Relaxed structures from a DFT study of a free-standing (210) film of 5 cation layers cut from antipolar orthorhombic (Pbca) ZrO2; indexed on a 10.1 × 5.3 × 5.1 Å cell, bare

They can include metastable forms, forms that only their symmetry keeps from distorting, and reference structures, such as a clean host or a free molecule. Many lattices were held, and may come from another functional. Learned potentials proposed many of the starting structures, and made any amorphous part.

A film (40 O and 20 Zr atoms), relaxed in r2SCAN+rVV10:
60
Lattice="5.0853 0 0 0 14.5656 0 0 0 22.3" pbc="T T F"
O 4.011 2.27 7.027
O 3.678 9.736 6.976
O 2.286 5.359 7.81
Zr 4.175 7.916 7.798
Zr 3.622 0.453 7.851
Zr 3.776 4.065 7.942
O 4.828 5.892 8.005
Zr 3.774 11.475 7.968
O 2.502 13.075 7.953
O 4.991 13.139 7.97
O 0.849 8.586 8.095
O 1.81 1.165 8.188
O 0.06 3.676 9.463
O 3.265 8.263 9.503
O 5.052 10.89 9.531
O 2.484 10.997 9.494
O 4.383 0.957 9.589
O 2.599 3.519 9.598
Zr 1.282 5.436 9.563
Zr 1.201 12.787 9.61
Zr 1.278 1.883 9.958
Zr 1.29 9.22 9.971
O 0.657 7.241 10.389
O 1.876 14.484 10.508
O 3.175 5.735 10.676
O 4.404 13.021 10.747
Zr 3.867 3.766 11.296
Zr 3.761 11.083 11.303
Zr 3.871 7.515 11.42
Zr 3.762 0.262 11.503
O 5.077 9.394 11.641
O 2.548 2.082 11.696
O 0.586 4.819 11.687
O 2.558 9.24 11.744
O 1.919 12.074 11.711
O 5.074 1.973 11.792
O 3.108 4.315 13.113
O 2.558 7.09 13.096
O 4.513 11.589 13.137
O 5.073 14.373 13.146
O 5.074 7.174 13.184
O 2.555 14.441 13.25
Zr 1.283 8.888 13.541
Zr 1.258 1.605 13.568
Zr 1.218 5.425 13.574
Zr 1.327 12.699 13.612
O 0.556 3.474 14.082
O 1.994 10.747 14.082
O 3.046 1.942 14.797
Zr 3.699 7.218 14.838
O 4.588 9.213 14.781
Zr 3.786 3.885 14.912
Zr 3.841 11.155 14.933
Zr 3.932 14.498 14.892
O 4.987 5.621 15.204
O 2.645 12.88 15.249
O 0.478 0.991 15.319
O 2.529 5.415 15.296
O 2.06 8.268 15.277
O 0.018 12.684 15.324

A film (40 O and 20 Zr atoms), relaxed in r2SCAN+rVV10:
60
Lattice="5.0853 0 0 0 14.5656 0 0 0 22.3" pbc="T T F"
O 4.052 2.302 7.025
O 3.575 9.585 7.026
Zr 3.643 0.434 7.804
Zr 3.984 7.716 7.804
Zr 3.88 4.11 7.927
O 0.033 5.752 7.917
O 2.646 5.795 7.912
Zr 3.748 11.393 7.927
O 2.51 13.034 7.917
O 4.982 13.079 7.912
O 1.84 1.151 8.127
O 0.702 8.434 8.127
O 4.415 0.932 9.531
O 2.604 3.576 9.485
O 0.091 3.67 9.45
O 3.213 8.214 9.531
O 5.024 10.859 9.485
O 2.451 10.954 9.451
Zr 1.355 5.479 9.555
Zr 1.188 12.761 9.556
Zr 1.301 1.877 9.9
Zr 1.242 9.16 9.9
O 0.657 7.189 10.441
O 1.886 14.471 10.441
O 3.229 5.718 10.703
O 4.4 13.001 10.703
Zr 3.893 3.771 11.257
Zr 3.735 11.053 11.257
Zr 3.772 0.244 11.447
Zr 3.857 7.527 11.447
O 2.573 2.088 11.6
O 5.055 9.371 11.6
O 0.011 1.952 11.741
O 0.632 4.783 11.665
O 2.532 9.235 11.741
O 1.911 12.066 11.665
O 3.127 4.289 13.087
O 2.557 7.075 13.097
O 4.503 11.572 13.087
O 5.072 14.358 13.097
O 5.074 7.156 13.188
O 2.555 14.439 13.188
Zr 1.261 1.592 13.526
Zr 1.282 8.875 13.526
Zr 1.224 5.406 13.557
Zr 1.32 12.689 13.557
O 0.565 3.457 14.056
O 1.979 10.74 14.056
O 3.048 1.923 14.757
Zr 3.701 7.203 14.839
O 4.581 9.206 14.757
Zr 3.928 14.486 14.839
Zr 3.794 3.865 14.886
Zr 3.835 11.148 14.886
O 4.991 5.597 15.193
O 2.638 12.88 15.193
O 0.482 0.978 15.266
O 2.533 5.394 15.275
O 2.062 8.261 15.266
O 0.011 12.676 15.275

A film (40 O and 20 Zr atoms), relaxed in r2SCAN+rVV10:
60
Lattice="5.0853 0 0 0 14.5656 0 0 0 22.4" pbc="T T F"
O 3.743 9.78 7.014
O 3.782 2.247 7.091
O 2.169 5.287 7.843
Zr 4.224 7.947 7.831
Zr 4.271 0.449 7.887
O 0.233 12.97 7.891
Zr 3.682 4.055 7.989
O 4.733 5.91 8.035
Zr 3.918 11.499 8.02
O 0.909 8.587 8.126
O 1.079 1.053 8.195
O 2.848 13.276 8.173
O 5.06 3.685 9.509
O 3.304 8.278 9.537
O 2.571 11.004 9.508
O 2.505 3.477 9.646
Zr 1.217 5.418 9.615
O 0.06 10.897 9.595
O 4.12 1.084 9.713
Zr 1.37 12.8 9.658
Zr 1.194 1.861 10.019
Zr 1.345 9.223 10.007
O 0.662 7.248 10.413
O 1.808 14.527 10.608
O 3.142 5.723 10.693
O 4.457 13.054 10.732
Zr 3.812 3.739 11.331
Zr 3.832 11.095 11.33
Zr 3.883 7.5 11.444
Zr 3.73 0.245 11.577
O 0.55 4.819 11.727
O 0.033 9.393 11.678
O 1.999 12.111 11.738
O 5.064 1.973 11.835
O 2.53 2.091 11.811
O 2.602 9.249 11.772
O 2.559 7.097 13.122
O 3.108 4.341 13.156
O 5.08 7.183 13.212
O 4.556 11.602 13.167
O 5.072 14.382 13.205
O 2.552 14.447 13.324
Zr 1.26 1.618 13.617
Zr 1.213 5.43 13.605
Zr 1.3 8.896 13.559
Zr 1.346 12.708 13.665
O 0.557 3.48 14.132
O 2.024 10.757 14.09
O 4.611 9.222 14.807
O 3.056 1.954 14.853
Zr 3.703 7.229 14.864
Zr 3.781 3.901 14.954
Zr 3.861 11.154 14.961
Zr 3.947 14.509 14.96
O 4.99 5.634 15.237
O 2.528 5.436 15.336
O 2.08 8.297 15.304
O 2.666 12.872 15.3
O 0.49 0.987 15.386
O 0.039 12.679 15.366

A film (40 O and 20 Zr atoms), relaxed in r2SCAN+rVV10:
60
Lattice="5.0853 0 0 0 14.5656 0 0 0 22.4" pbc="T T F"
O 3.651 9.804 7.001
O 4.111 2.261 7.112
Zr 3.023 7.994 7.745
Zr 3.67 0.443 7.929
O 0.332 5.317 7.885
Zr 3.94 4.067 7.993
O 2.814 5.92 8.022
Zr 3.79 11.493 8.049
O 2.531 13.098 8.043
O 5.024 13.143 8.037
O 1.224 8.559 8.066
O 1.869 1.186 8.26
O 0.04 3.595 9.636
O 2.586 3.601 9.587
O 3.319 8.37 9.626
O 5.057 10.869 9.597
O 2.478 11.011 9.566
O 4.43 0.926 9.668
Zr 1.34 5.404 9.654
Zr 1.218 12.789 9.696
Zr 1.303 1.888 10.019
Zr 1.255 9.199 10.042
O 0.676 7.23 10.414
O 1.898 14.484 10.584
O 3.244 5.738 10.782
O 4.415 13.007 10.819
Zr 3.878 3.774 11.362
Zr 3.748 11.069 11.368
Zr 3.88 7.528 11.501
Zr 3.785 0.258 11.574
O 2.575 2.105 11.72
O 0.643 4.829 11.746
O 5.052 9.383 11.728
O 2.517 9.251 11.816
O 1.925 12.08 11.789
O 0.007 1.962 11.891
O 3.138 4.319 13.2
O 2.57 7.101 13.171
O 4.513 11.585 13.205
O 5.08 14.36 13.223
O 0.001 7.168 13.253
O 2.562 14.456 13.316
Zr 1.266 1.607 13.646
Zr 1.286 8.89 13.622
Zr 1.238 5.426 13.653
Zr 1.33 12.701 13.684
O 0.578 3.483 14.159
O 1.994 10.748 14.165
O 3.06 1.946 14.871
Zr 3.71 7.22 14.915
O 4.59 9.213 14.856
Zr 3.807 3.889 14.995
Zr 3.846 11.157 15.002
Zr 3.936 14.501 14.961
O 5.005 5.628 15.284
O 2.65 12.888 15.315
O 0.486 0.998 15.388
O 2.546 5.42 15.377
O 2.066 8.265 15.355
O 0.021 12.686 15.399
